Relaxed crystal structures

Cu3TiTe4 (P-43m), relaxed in r2SCAN:
{"group": "P-43m", "cell": {"a": 5.925}, "sites": [["Cu", "3c", 0, 0.5, 0.5], ["Ti", "1b", 0.5, 0.5, 0.5], ["Te", "4e", 0.2429, 0.2429, 0.2429]]}

Cu3TiTe4 (P-43m), relaxed in PBEsol:
{"group": "P-43m", "cell": {"a": 5.803}, "sites": [["Cu", "3c", 0, 0.5, 0.5], ["Ti", "1b", 0.5, 0.5, 0.5], ["Te", "4e", 0.2369, 0.2369, 0.2369]]}

Sc4Zn (I4/mmm), relaxed in r2SCAN:
{"group": "I4/mmm", "cell": {"a": 3.308, "c": 20.713}, "sites": [["Sc", "4e", 0, 0, 0.193], ["Sc", "4e", 0, 0, 0.4177], ["Zn", "2a", 0, 0, 0]]}

Sc4Zn (C2/m), relaxed in r2SCAN:
{"group": "C2/m", "cell": {"a": 11.698, "b": 3.334, "c": 11.579, "beta": 91.71}, "sites": [["Sc", "4i", 0.1629, 0, 0.9207], ["Sc", "4i", 0.5694, 0, 0.1455], ["Sc", "4i", 0.922, 0, 0.3432], ["Sc", "4i", 0.3467, 0, 0.5743], ["Zn", "4i", 0.7595, 0, 0.748]]}

Sc4Zn (I4/mmm), relaxed in PBEsol:
{"group": "I4/mmm", "cell": {"a": 3.227, "c": 20.706}, "sites": [["Sc", "4e", 0, 0, 0.1956], ["Sc", "4e", 0, 0, 0.4173], ["Zn", "2a", 0, 0, 0]]}

Sc4Zn (C2/m), relaxed in PBEsol:
{"group": "C2/m", "cell": {"a": 11.255, "b": 3.331, "c": 7.75, "beta": 132.12}, "sites": [["Sc", "4i", 0.2398, 0, 0.8244], ["Sc", "4i", 0.4251, 0, 0.6385], ["Zn", "2a", 0, 0, 0]]}
